Relaxed structures from a DFT study of Al on Ti's site in a stack of monoclinic HfO2(001) between TiN(111) electrodes

They can include metastable forms and reference structures, such as a clean host or a free molecule. Learned potentials proposed many of the starting structures, and made any amorphous part.

A periodic cell (AlHf72N60O144Ti79, net moment 0.3 μB), relaxed in r2SCAN:
356
Lattice="15.3412 0 0 0 10.3626 0 -0.6477 1.15 25.4566" pbc="T T T"
Ti 14.101 2.769 0.006
Ti 6.425 5.367 -0.002
Ti 4.853 7.959 0.015
Ti 9.405 0.081 0.138
Ti 0.281 0.209 0.085
Ti 6.442 0.163 0.08
Ti 1.735 2.717 0.113
Ti 4.874 2.702 0.06
Ti 7.954 2.775 0.096
Ti 9.416 5.329 0.116
Ti 0.237 5.401 0.11
Ti 1.739 7.934 0.117
Ti 7.891 7.937 0.066
N 1.851 0.995 1.14
N 11.029 1.01 1.134
N 14.072 1.046 1.139
N 3.337 3.593 1.136
N 6.395 3.624 1.139
N 12.546 3.64 1.129
N 1.829 6.178 1.117
N 4.849 6.188 1.125
N 11.021 6.192 1.109
N 14.034 6.231 1.142
N 12.527 8.815 1.111
N 4.85 1.001 1.152
N 7.932 1.027 1.224
N 0.258 3.617 1.159
N 9.49 3.59 1.171
N 7.926 6.2 1.178
N 9.471 8.739 1.181
N 0.227 8.802 1.151
N 3.32 8.771 1.159
N 6.406 8.768 1.172
Ti 3.334 1.839 2.333
Ti 12.554 1.87 2.3
Ti 1.825 4.482 2.334
Ti 4.86 4.459 2.302
Ti 11.028 4.466 2.32
Ti 14.048 4.47 2.318
Ti 3.328 7.023 2.309
Ti 12.534 7.04 2.28
Ti 4.865 9.639 2.33
Ti 1.809 9.654 2.347
Ti 11.024 9.654 2.342
Ti 14.05 9.658 2.312
Ti 0.273 1.879 2.385
Ti 6.419 1.888 2.375
Ti 9.452 1.9 2.375
Ti 7.915 4.473 2.366
Ti 6.411 7.038 2.366
Ti 0.244 7.076 2.371
Ti 9.472 7.072 2.351
Ti 7.936 9.638 2.394
N 12.531 0.167 3.567
N 1.797 2.725 3.596
N 4.859 2.734 3.581
N 7.941 2.749 3.617
N 11.02 2.748 3.594
N 14.056 2.746 3.576
N 0.259 5.327 3.587
N 3.325 5.323 3.579
N 6.393 5.324 3.586
N 9.479 5.326 3.604
N 12.532 5.348 3.565
N 1.797 7.903 3.589
N 4.863 7.907 3.58
N 7.932 7.907 3.607
N 11.006 7.926 3.584
N 14.049 7.94 3.573
N 0.254 10.5 3.589
N 3.326 10.501 3.588
N 6.395 10.507 3.597
N 9.485 10.51 3.609
Ti 4.855 0.986 4.816
Ti 7.935 1.024 4.839
Ti 10.99 1.032 4.832
Ti 14.09 1.019 4.805
Ti 0.262 3.613 4.803
Ti 3.316 3.579 4.812
Ti 6.401 3.596 4.825
Ti 12.531 3.629 4.83
Ti 1.779 6.185 4.839
Ti 4.846 6.16 4.808
Ti 7.932 6.203 4.833
Ti 14.073 6.215 4.82
Ti 0.284 8.781 4.808
Ti 3.317 8.755 4.818
Ti 6.405 8.778 4.831
Ti 12.517 8.778 4.806
Ti 1.769 0.992 4.857
Ti 9.473 3.601 4.868
Ti 11.006 6.22 4.851
Ti 9.435 8.772 4.859
N 0.263 1.85 6.005
N 3.336 1.847 6.023
N 6.394 1.851 6.015
N 9.495 1.882 6.025
N 1.799 4.429 6.03
N 4.844 4.481 5.993
N 11.013 4.474 6.042
N 14.074 4.471 5.993
N 0.265 7.023 6.029
N 3.325 7.025 6.023
N 6.391 7.029 6.013
N 9.484 7.056 6.021
N 12.501 7.114 6.043
N 1.807 9.603 6.023
N 4.842 9.661 5.996
N 11.017 9.675 6.012
N 14.029 9.694 6.044
N 12.52 1.839 6.114
N 7.919 4.455 6.052
N 7.914 9.634 6.051
Ti 14.129 2.734 7.089
Ti 4.899 2.77 7.067
Ti 6.396 5.283 7.126
Ti 9.463 5.365 7.128
Ti 12.605 5.361 7.071
Ti 1.776 7.888 7.141
Ti 4.895 7.941 7.063
Ti 14.073 7.925 7.082
Ti 6.399 10.463 7.12
Ti 9.447 10.534 7.118
Ti 1.778 2.675 7.152
Ti 7.927 2.685 7.191
Ti 0.238 5.241 7.152
Ti 3.346 5.292 7.177
Ti 7.923 7.863 7.196
Ti 0.286 10.455 7.154
Ti 3.341 10.475 7.177
Al 12.553 10.507 7.153
Ti 11.022 2.806 7.276
Ti 11.002 8.015 7.26
O 13.967 1.049 8.362
O 3.338 3.428 8.382
O 13.96 6.236 8.425
O 3.354 8.607 8.388
O 7.929 0.876 8.549
O 0.413 3.541 8.542
O 6.263 3.528 8.463
O 7.922 6.063 8.548
O 0.424 8.717 8.548
O 6.263 8.712 8.457
O 11.207 2.863 9.294
O 11.201 8.068 9.272
Hf 4.229 1.767 9.635
Hf 4.223 6.947 9.635
Hf 9.51 1.881 9.688
Hf 9.517 7.059 9.679
Hf 14.997 2.059 9.849
Hf 2.155 4.517 9.805
Hf 2.161 9.702 9.8
Hf 7.281 4.519 9.939
Hf 12.239 4.477 9.872
Hf 15.001 7.251 9.854
Hf 7.281 9.695 9.937
Hf 12.244 9.653 9.879
O 5.594 0.489 10.317
O 5.594 5.674 10.318
O 10.641 5.558 10.408
O 10.632 10.73 10.396
O 0.557 10.756 10.447
O 0.562 5.58 10.454
O 13.775 3.398 10.823
O 13.775 8.581 10.836
O 8.739 3.341 10.943
O 8.739 8.52 10.941
O 3.538 3.314 10.97
O 3.536 8.495 10.972
O 3.153 0.714 11.178
O 8.284 0.771 11.236
O 13.49 0.83 11.178
O 3.153 5.893 11.183
O 8.287 5.953 11.237
O 13.49 6.011 11.196
O 0.984 3.197 11.377
O 0.985 8.388 11.394
O 6.307 3.548 11.596
O 6.307 8.728 11.598
O 11.485 8.845 11.845
O 11.479 3.66 11.854
Hf 4.724 4.779 12.13
Hf 14.914 4.775 12.126
Hf 4.722 9.958 12.129
Hf 14.916 9.954 12.128
Hf 9.839 4.812 12.218
Hf 9.835 9.991 12.214
Hf 2.428 2.207 12.539
Hf 2.426 7.388 12.544
Hf 7.562 2.232 12.573
Hf 12.677 2.223 12.555
Hf 7.563 7.413 12.574
Hf 12.678 7.403 12.562
O 5.952 1.003 12.943
O 11.032 1.083 12.945
O 5.955 6.183 12.947
O 0.878 0.896 12.989
O 0.878 6.073 12.996
O 11.034 6.265 12.954
O 4.021 3.315 13.519
O 14.263 3.275 13.487
O 4.021 8.497 13.522
O 14.265 8.457 13.498
O 9.136 3.311 13.567
O 9.139 8.492 13.57
O 13.812 0.626 13.801
O 3.575 0.677 13.776
O 8.683 0.672 13.821
O 13.812 5.808 13.809
O 3.579 5.86 13.783
O 8.687 5.856 13.828
O 1.606 3.032 14.27
O 6.745 3.002 14.35
O 1.608 8.209 14.278
O 6.748 8.181 14.354
O 11.96 2.877 14.485
O 11.959 8.06 14.487
Hf 0.006 1.748 14.756
Hf 5.123 1.772 14.762
Hf 10.25 1.77 14.8
Hf 0.004 6.931 14.764
Hf 5.126 6.955 14.767
Hf 10.251 6.952 14.808
Hf 2.891 4.375 15.172
Hf 8.014 4.373 15.207
Hf 13.136 4.356 15.213
Hf 13.139 9.537 15.215
Hf 2.892 9.556 15.175
Hf 8.016 9.554 15.209
O 11.436 5.462 15.526
O 11.437 10.64 15.517
O 1.273 5.583 15.58
O 6.37 5.565 15.572
O 6.369 10.74 15.565
O 1.267 10.753 15.574
O 14.706 3.249 16.141
O 4.453 3.26 16.134
O 4.454 8.44 16.138
O 9.584 3.261 16.175
O 9.588 8.44 16.187
O 14.709 8.43 16.156
O 4.005 5.902 16.421
O 9.113 5.911 16.434
O 14.236 5.914 16.431
O 4.002 11.084 16.402
O 9.114 11.091 16.414
O 14.239 11.091 16.424
O 2.101 3.619 16.983
O 7.202 3.602 16.999
O 2.107 8.8 16.999
O 7.214 8.785 17.016
O 12.406 3.711 17.123
O 12.405 8.891 17.123
Hf 0.463 4.815 17.404
Hf 5.565 4.796 17.398
Hf 10.686 4.803 17.411
Hf 0.459 9.988 17.408
Hf 5.56 9.972 17.391
Hf 10.678 9.973 17.4
Hf 3.327 2.21 17.804
Hf 8.453 2.209 17.817
Hf 13.593 2.21 17.832
Hf 3.327 7.386 17.821
Hf 8.461 7.39 17.841
Hf 13.586 7.396 17.851
O 11.864 1.12 18.098
O 11.858 6.32 18.113
O 1.676 1.047 18.169
O 6.821 0.985 18.216
O 1.685 6.216 18.194
O 6.822 6.175 18.227
O -0.193 3.334 18.771
O 4.891 3.318 18.76
O 10.011 3.309 18.776
O -0.192 8.514 18.804
O 4.893 8.497 18.766
O 10.015 8.503 18.805
O 9.552 5.842 19.039
O 4.444 11.04 19.023
O 9.531 11.011 19.004
O 4.451 5.861 19.061
O 14.679 5.859 19.056
O 14.675 11.027 19.056
O 2.542 2.948 19.633
O 7.628 2.974 19.606
O 2.54 8.118 19.657
O 7.644 8.142 19.654
O 12.874 2.821 19.751
O 12.855 8.027 19.778
Hf 11.149 1.721 19.989
Hf 6.016 1.757 20.017
Hf 6.032 6.929 20.043
Hf 11.136 6.926 20.029
Hf 0.886 1.782 20.052
Hf 0.878 6.965 20.073
Hf 3.728 4.38 20.428
Hf 8.907 4.35 20.438
Hf 14.022 4.374 20.444
Hf 3.734 9.566 20.412
Hf 8.88 9.583 20.446
Hf 14.027 9.558 20.481
O 12.316 5.457 20.673
O 12.319 10.613 20.706
O 2.105 5.56 20.815
O 2.111 10.734 20.78
O 7.29 5.582 20.95
O 7.248 10.761 20.962
O 10.551 3.29 21.319
O 0.21 3.229 21.417
O 5.296 3.226 21.371
O 5.318 8.419 21.37
O 10.459 8.457 21.406
O 0.197 8.399 21.481
O 4.874 11.056 21.634
O 9.95 11.065 21.55
O 4.916 5.835 21.712
O -0.267 5.86 21.711
O 9.953 5.877 21.657
O -0.264 11.046 21.692
O 8.103 3.463 22.167
O 2.935 3.658 22.234
O 8.001 8.707 22.293
O 2.992 8.877 22.265
O 13.268 3.836 22.367
O 13.277 9.062 22.495
Hf 6.437 4.59 22.617
Hf 1.276 4.754 22.718
Hf 11.529 4.775 22.682
Hf 1.318 9.948 22.74
Hf 6.322 9.855 22.655
Hf 11.455 9.928 22.699
Hf 14.044 2.039 22.862
Hf 4.034 2.142 22.942
Hf 9.683 2.297 22.945
Hf 4.105 7.324 22.928
Hf 14.084 7.26 22.918
Hf 9.404 7.451 22.941
O 12.11 1.473 23.106
O 12.177 6.616 23.172
O 2.263 1.258 23.33
O 2.478 6.275 23.319
O 5.664 3.121 24.068
O 5.722 8.303 24.088
O -0.129 3.063 24.199
O 7.348 5.621 24.158
O 4.524 10.798 24.236
O 7.252 10.781 24.236
O 10.12 10.931 24.237
O 8.72 2.956 24.544
Ti 11.928 1.299 25.254
Ti 2.652 6.413 25.333
Ti 11.92 6.497 25.274
Ti 2.678 1.195 25.356
Ti 10.385 3.894 25.425
Ti 10.34 9.103 25.41
Ti 13.426 9.131 25.418

A periodic cell (AlHf72N60O144Ti79, net moment 0.6 μB), relaxed in r2SCAN:
356
Lattice="15.3412 0 0 0 10.3626 0 -0.6477 1.15 25.4566" pbc="T T T"
Ti 14.124 2.759 0.003
Ti 4.888 7.944 0.017
Ti 9.432 0.07 0.141
Ti 0.308 0.199 0.073
Ti 6.47 0.155 0.077
Ti 1.763 2.708 0.105
Ti 4.906 2.692 0.059
Ti 7.981 2.776 0.097
Ti 9.441 5.319 0.119
Ti 0.263 5.389 0.103
Ti 1.767 7.921 0.104
Ti 7.921 7.929 0.066
N 1.881 0.984 1.128
N 4.88 0.989 1.15
N 11.056 1.001 1.137
N 14.101 1.038 1.13
N 3.366 3.582 1.134
N 6.427 3.613 1.141
N 12.572 3.631 1.127
N 1.859 6.166 1.107
N 4.878 6.178 1.124
N 11.047 6.181 1.11
N 14.06 6.22 1.137
N 0.256 8.792 1.139
N 12.551 8.807 1.107
N 7.957 1.019 1.225
N 0.284 3.607 1.153
N 9.518 3.581 1.177
N 7.956 6.191 1.182
N 9.497 8.729 1.185
N 3.351 8.758 1.151
N 6.439 8.759 1.173
Ti 3.366 1.828 2.325
Ti 12.583 1.861 2.299
Ti 4.893 4.449 2.297
Ti 1.852 4.47 2.335
Ti 11.056 4.456 2.324
Ti 14.075 4.457 2.315
Ti 3.358 7.01 2.303
Ti 12.563 7.03 2.282
Ti 1.841 9.644 2.334
Ti 4.895 9.626 2.325
Ti 11.049 9.644 2.343
Ti 14.075 9.648 2.298
Ti 0.309 1.869 2.368
Ti 6.446 1.877 2.381
Ti 9.478 1.889 2.379
Ti 7.947 4.464 2.372
Ti 6.44 7.024 2.367
Ti 0.273 7.065 2.36
Ti 9.502 7.068 2.361
Ti 7.968 9.625 2.404
N 1.827 2.716 3.587
N 4.886 2.723 3.578
N 7.973 2.74 3.622
N 11.05 2.74 3.596
N 14.089 2.737 3.569
N 0.291 5.31 3.576
N 3.355 5.31 3.572
N 6.421 5.314 3.588
N 9.509 5.316 3.612
N 12.56 5.336 3.566
N 1.836 7.885 3.572
N 4.893 7.895 3.577
N 7.967 7.896 3.616
N 11.034 7.917 3.589
N 14.079 7.926 3.557
N 0.287 10.488 3.571
N 3.357 10.489 3.578
N 6.424 10.496 3.596
N 9.52 10.497 3.62
N 12.56 10.519 3.561
Ti 1.808 0.993 4.839
Ti 4.884 0.973 4.813
Ti 7.967 1.012 4.843
Ti 11.025 1.038 4.828
Ti 14.136 1.016 4.787
Ti 0.287 3.598 4.808
Ti 3.351 3.568 4.803
Ti 6.43 3.587 4.826
Ti 12.563 3.621 4.849
Ti 4.867 6.149 4.805
Ti 1.804 6.18 4.835
Ti 7.961 6.192 4.839
Ti 14.124 6.193 4.797
Ti 3.343 8.744 4.812
Ti 0.32 8.752 4.773
Ti 6.441 8.768 4.829
Ti 12.553 8.763 4.799
Ti 9.509 3.584 4.881
Ti 11.03 6.21 4.856
Ti 9.472 8.76 4.879
N 0.299 1.83 5.985
N 3.361 1.839 6.016
N 6.414 1.839 6.013
N 9.534 1.876 6.038
N 12.567 1.855 6.049
N 1.827 4.413 6.034
N 4.869 4.469 5.99
N 14.105 4.455 6.019
N 0.303 7.008 6.006
N 3.36 7.009 6.017
N 6.414 7.019 6.018
N 9.51 7.043 6.039
N 12.533 7.1 6.022
N 1.829 9.599 6.003
N 4.87 9.649 5.988
N 14.093 9.675 5.975
N 7.954 4.444 6.062
N 11.047 4.459 6.057
N 7.942 9.619 6.056
N 11.08 9.664 6.071
Ti 14.115 7.912 7.045
Ti 14.192 2.695 7.126
Ti 4.914 2.758 7.063
Ti 0.27 5.249 7.149
Ti 6.418 5.268 7.121
Ti 9.504 5.354 7.141
Ti 12.632 5.374 7.071
Ti 1.822 7.861 7.137
Ti 4.915 7.935 7.062
Ti 0.331 10.416 7.116
Ti 6.424 10.453 7.117
Ti 9.471 10.539 7.117
Al 12.596 10.576 7.112
Ti 1.79 2.644 7.157
Ti 7.945 2.67 7.187
Ti 3.374 5.278 7.171
Ti 7.947 7.855 7.198
Ti 3.363 10.469 7.171
Ti 11.1 2.77 7.315
Ti 11.031 7.981 7.344
O 12.852 9.071 8.143
O 3.355 3.437 8.378
O 13.969 6.263 8.426
O 3.364 8.616 8.382
O 7.922 0.857 8.547
O 6.266 3.52 8.458
O 0.462 3.586 8.544
O 7.9 6.029 8.543
O 0.392 8.734 8.513
O 6.274 8.713 8.453
O 11.134 2.897 9.351
O 11.075 8.053 9.373
Hf 4.199 1.773 9.632
Hf 4.193 6.954 9.639
Hf 9.463 1.89 9.7
Hf 9.43 7.041 9.713
Hf 14.965 2.103 9.835
Hf 2.137 4.522 9.796
Hf 15.012 7.257 9.848
Hf 2.125 9.716 9.781
Hf 12.214 4.472 9.891
Hf 7.24 4.513 9.957
Hf 7.25 9.697 9.961
Hf 12.179 9.651 9.985
O 5.557 0.486 10.318
O 5.562 5.676 10.324
O 10.565 5.516 10.392
O 10.532 10.706 10.404
O 0.486 10.758 10.389
O 0.549 5.598 10.467
O 13.739 3.399 10.867
O 13.75 8.554 10.862
O 3.516 3.322 10.968
O 8.698 3.342 10.968
O 3.503 8.507 10.97
O 8.695 8.519 10.985
O 13.433 0.827 11.138
O 3.108 0.725 11.17
O 3.129 5.906 11.191
O 13.46 6.006 11.196
O 8.223 0.779 11.255
O 8.229 5.951 11.258
O 0.967 3.231 11.366
O 0.963 8.417 11.395
O 6.265 3.549 11.605
O 6.266 8.731 11.61
O 11.468 3.701 11.906
O 11.489 8.91 11.914
Hf 4.69 4.79 12.138
Hf 14.888 4.787 12.13
Hf 4.682 9.968 12.128
Hf 14.887 9.966 12.107
Hf 9.809 4.821 12.229
Hf 9.784 10.009 12.244
Hf 2.4 2.223 12.532
Hf 2.401 7.402 12.545
Hf 7.527 2.244 12.588
Hf 12.657 2.237 12.558
Hf 7.53 7.422 12.596
Hf 12.669 7.406 12.573
O 5.916 1.012 12.949
O 10.984 1.125 12.93
O 10.987 6.312 12.931
O 0.841 0.917 12.962
O 0.847 6.097 12.998
O 5.923 6.19 12.958
O 3.992 3.325 13.523
O 14.243 3.292 13.502
O 3.995 8.506 13.525
O 14.249 8.477 13.506
O 9.106 3.322 13.585
O 9.111 8.505 13.597
O 13.78 0.64 13.781
O 3.539 0.687 13.772
O 8.651 0.683 13.834
O 13.783 5.825 13.809
O 3.548 5.869 13.789
O 8.66 5.867 13.839
O 1.58 3.039 14.268
O 1.588 8.217 14.284
O 6.714 3.013 14.363
O 6.719 8.191 14.37
O 11.953 2.866 14.505
O 11.955 8.043 14.512
Hf -0.021 1.758 14.748
Hf 5.094 1.778 14.764
Hf 10.23 1.783 14.805
Hf -0.017 6.945 14.766
Hf 5.096 6.96 14.775
Hf 10.231 6.962 14.813
Hf 2.867 4.381 15.175
Hf 7.993 4.382 15.217
Hf 13.118 4.363 15.215
Hf 13.119 9.546 15.21
Hf 2.869 9.565 15.176
Hf 7.992 9.562 15.226
O 11.404 5.452 15.511
O 11.404 10.63 15.501
O 1.249 5.589 15.579
O 6.347 5.575 15.579
O 6.345 10.75 15.572
O 1.239 10.758 15.562
O 4.431 3.269 16.139
O 14.689 3.254 16.144
O 4.433 8.448 16.145
O 9.565 3.268 16.185
O 9.569 8.445 16.2
O 14.691 8.439 16.16
O 3.983 5.909 16.424
O 9.094 5.918 16.441
O 14.214 5.922 16.429
O 3.978 11.092 16.401
O 9.094 11.098 16.42
O 14.214 11.099 16.412
O 2.081 3.628 16.985
O 7.184 3.611 17.009
O 2.087 8.811 17.001
O 7.195 8.794 17.028
O 12.395 3.729 17.131
O 12.394 8.909 17.129
Hf 0.443 4.823 17.403
Hf 5.547 4.805 17.403
Hf 10.668 4.809 17.413
Hf 0.438 9.996 17.402
Hf 5.539 9.982 17.395
Hf 10.661 9.977 17.402
Hf 3.311 2.219 17.804
Hf 8.438 2.216 17.824
Hf 13.578 2.218 17.828
Hf 3.31 7.396 17.823
Hf 8.446 7.397 17.85
Hf 13.568 7.405 17.849
O 11.842 1.136 18.086
O 11.836 6.336 18.104
O 6.806 0.991 18.222
O 1.657 1.057 18.16
O 1.669 6.223 18.192
O 6.807 6.182 18.233
O -0.208 3.341 18.771
O 4.878 3.324 18.765
O 9.998 3.316 18.781
O -0.207 8.521 18.803
O 4.879 8.503 18.771
O 10.002 8.511 18.812
O 9.538 5.848 19.045
O 4.428 11.046 19.019
O 9.516 11.017 19.01
O 14.658 11.033 19.047
O 4.436 5.868 19.063
O 14.664 5.865 19.053
O 2.529 2.955 19.633
O 7.617 2.98 19.614
O 2.527 8.123 19.657
O 7.631 8.149 19.663
O 12.866 2.818 19.753
O 12.845 8.025 19.78
Hf 11.14 1.723 19.987
Hf 0.874 1.786 20.045
Hf 6.003 1.763 20.019
Hf 6.02 6.934 20.048
Hf 11.124 6.931 20.029
Hf 0.867 6.968 20.069
Hf 3.72 4.384 20.429
Hf 8.898 4.354 20.444
Hf 14.011 4.377 20.44
Hf 3.725 9.571 20.411
Hf 8.864 9.59 20.456
Hf 14.018 9.56 20.476
O 12.301 5.454 20.663
O 12.303 10.605 20.692
O 2.098 5.565 20.816
O 2.098 10.736 20.774
O 7.285 5.59 20.955
O 7.237 10.773 20.974
O 10.547 3.29 21.32
O 0.203 3.231 21.412
O 5.294 3.237 21.375
O 5.312 8.43 21.376
O 10.444 8.455 21.412
O 0.191 8.401 21.478
O 4.859 11.066 21.625
O 9.945 11.065 21.555
O 4.911 5.842 21.711
O -0.273 5.861 21.705
O 9.948 5.88 21.665
O -0.272 11.049 21.683
O 8.103 3.469 22.177
O 2.927 3.657 22.233
O 7.986 8.718 22.302
O 2.982 8.876 22.262
O 13.265 3.84 22.364
O 13.274 9.062 22.487
Hf 6.434 4.6 22.626
Hf 1.271 4.758 22.715
Hf 11.526 4.779 22.68
Hf 6.303 9.873 22.671
Hf 11.452 9.924 22.695
Hf 1.315 9.956 22.734
Hf 14.051 2.047 22.856
Hf 4.04 2.153 22.942
Hf 9.682 2.297 22.942
Hf 4.106 7.331 22.929
Hf 14.096 7.266 22.915
Hf 9.379 7.451 22.941
O 12.125 1.463 23.1
O 12.201 6.604 23.173
O 2.283 1.249 23.332
O 2.486 6.272 23.321
O 5.687 3.115 24.067
O 5.74 8.293 24.09
O -0.106 3.065 24.188
O 7.381 5.625 24.154
O 4.572 10.783 24.213
O 7.282 10.776 24.242
O 10.142 10.926 24.239
O 8.74 2.947 24.552
Ti 11.95 1.291 25.25
Ti 2.677 6.395 25.331
Ti 11.944 6.489 25.273
Ti 2.705 1.187 25.355
Ti 10.407 3.885 25.43
Ti 10.362 9.092 25.413
Ti 13.452 9.119 25.411
Ti 5.803 6.51 25.453
